Relaxed point defects in HgCuAlSe3 (C2221)

Each is one defect in a periodic cell, named by the atoms that it adds and removes. Nearby atoms may have rearranged, and its site needn't be the most stable one. Unless it was free, the lattice is the bulk crystal's, which may come from another functional.

One interstitial H atom (Al8Cu8HHg8Se24, charge +1), loosely relaxed in r2SCAN+rVV10:
49
Lattice="8.7199 -2.8633 -5.6881 8.7199 -2.8633 5.6881 -8.7199 -8.5899 0" pbc="T T T"
Cu 0.973 -11.124 -5.333
Se 6.062 -7.183 -4.31
Se 8.678 -4.372 -4.296
Se 2.681 -10.067 -4.146
Al 1.331 -8.577 -2.852
Cu 7.394 -8.592 -2.872
Al 10.054 -5.762 -2.859
Cu 7.418 -2.832 -2.918
Hg 4.448 -5.736 -2.784
Hg 4.487 -11.528 -2.703
Se 2.852 -1.65 -1.707
Se -0.029 -10.001 -1.45
Se 2.589 -7.094 -1.466
Se 11.309 -4.282 -1.476
Se 6.053 -9.917 -1.386
Se 8.681 -7.15 -1.449
Se -0.054 -4.29 -1.44
Se 6.073 -4.193 -1.428
Se -2.651 -7.017 -1.333
H 1.888 -0.84 -0.814
Al 7.311 -5.727 -0.062
Al -1.43 -2.861 -0.063
Cu 1.239 -11.496 -0.041
Al 7.315 -11.432 -0.031
Al -1.382 -8.588 -0.044
Hg 4.198 -8.554 0.023
Cu 9.958 -8.637 -0.041
Cu 1.235 -5.746 -0.009
Hg -4.532 -5.651 0.071
Hg 12.916 -5.718 0.08
Hg 4.33 -3.008 0.228
Se 6.031 -12.891 1.372
Se 2.567 -10.115 1.409
Se 8.676 -10.057 1.406
Se -2.637 -10.038 1.387
Se 11.32 -7.306 1.411
Se -0.041 -7.204 1.408
Se 6.045 -7.19 1.353
Se 8.665 -4.341 1.386
Se 2.576 -4.419 1.464
Al 9.969 -5.85 2.722
Hg 4.541 -11.18 2.755
Al 1.333 -8.611 2.809
Cu 7.377 -8.582 2.807
Cu 7.386 -2.889 2.823
Hg 4.459 -5.758 2.908
Se -0.054 -10.006 4.234
Se 2.59 -7.137 4.193
Se 6.027 -4.193 4.299

One interstitial H atom (Al8Cu8HHg8Se24, charge -1), loosely relaxed in r2SCAN+rVV10:
49
Lattice="8.7199 -2.8633 -5.6881 8.7199 -2.8633 5.6881 -8.7199 -8.5899 0" pbc="T T T"
Se 2.764 -10.177 -4.286
H 0.038 -9.603 -4.314
Se 6.106 -7.16 -4.256
Se 8.715 -4.272 -4.286
Al 1.065 -8.8 -3.214
Al 10.061 -5.726 -2.905
Cu 7.38 -8.655 -2.795
Cu 7.336 -2.898 -2.807
Hg 4.584 -11.31 -2.705
Hg 4.338 -5.857 -2.655
Se 2.483 -7.351 -1.602
Se 11.363 -4.245 -1.551
Se 8.71 -7.115 -1.468
Se 2.669 -1.459 -1.504
Se -0.032 -10.055 -1.412
Se -2.61 -7.066 -1.382
Se 0.017 -4.252 -1.398
Se 6.028 -4.285 -1.383
Se 6.262 -10.071 -1.209
Hg 4.284 -8.623 -0.163
Cu -7.331 -8.641 -0.059
Cu 10.092 -8.508 -0.083
Cu 1.33 -5.861 -0.096
Cu 1.34 -11.488 -0.01
Al -1.353 -8.606 -0.029
Al 7.35 -5.734 -0.014
Hg 12.942 -5.639 0.022
Al -1.359 -2.835 0.005
Hg -4.412 -5.681 0.08
Hg 4.265 -2.87 0.089
Al 7.683 -11.623 0.315
Se 5.997 -7.157 1.345
Se 2.664 -10.075 1.416
Se -2.646 -10.039 1.391
Se 8.719 -9.751 1.428
Se -0.015 -7.193 1.41
Se 2.579 -4.405 1.412
Se 8.725 -4.335 1.398
Se 6 -12.939 1.452
Se 11.408 -7.222 1.454
Al 1.367 -8.619 2.799
Al 10.085 -5.762 2.801
Cu 7.418 -2.865 2.815
Hg 4.437 -11.384 2.905
Cu 7.336 -8.428 2.876
Hg 4.43 -5.68 2.901
Se 0.054 -10.041 4.217
Se 2.638 -7.151 4.212
Se 6.08 -4.204 4.313

One interstitial H atom (Al8Cu8HHg8Se24, atomic moments summing to 0.6 μB), loosely relaxed in r2SCAN+rVV10:
49
Lattice="8.7199 -2.8633 -5.6881 8.7199 -2.8633 5.6881 -8.7199 -8.5899 0" pbc="T T T"
Se 6.072 -7.173 -4.304
Se 8.707 -4.378 -4.298
Se 2.684 -10.057 -4.113
Cu 7.395 -8.6 -2.877
Cu 7.441 -2.83 -2.943
Al 1.322 -8.568 -2.845
Al 10.036 -5.791 -2.834
Hg 4.46 -5.706 -2.754
Hg 4.489 -11.566 -2.717
Se 2.764 -1.617 -1.722
Se 2.57 -7.064 -1.484
Se -0.065 -4.289 -1.459
Se 11.294 -4.286 -1.47
Se 6.132 -4.201 -1.452
Se -0.032 -9.994 -1.446
Se 6.045 -9.922 -1.397
Se 8.677 -7.18 -1.422
Se -2.621 -7.036 -1.327
H 1.739 -0.771 -0.895
Cu 9.978 -8.664 -0.051
Al 7.299 -5.742 -0.074
Al -1.414 -2.861 -0.055
Cu 1.244 -11.473 -0.035
Al 7.309 -11.431 -0.049
Al -1.368 -8.587 -0.007
Hg 4.185 -8.542 0.009
Cu 1.236 -5.718 -0.019
Hg -4.511 -5.664 0.069
Hg 12.917 -5.698 0.1
Hg 4.292 -2.968 0.198
Cu -7.684 -8.288 0.338
Se 6.05 -12.885 1.369
Se 2.576 -10.111 1.415
Se 8.675 -10.065 1.392
Se -2.571 -10.03 1.431
Se 11.319 -7.315 1.402
Se -0.017 -7.189 1.401
Se 6.044 -7.18 1.365
Se 8.655 -4.346 1.354
Se 2.528 -4.454 1.528
Al 9.957 -5.847 2.693
Hg 4.503 -11.24 2.829
Al 1.333 -8.614 2.802
Cu 7.369 -8.601 2.787
Cu 7.424 -2.916 2.841
Hg 4.453 -5.717 2.896
Se 2.609 -7.161 4.186
Se -0.035 -10.007 4.251
Se 6.042 -4.191 4.317
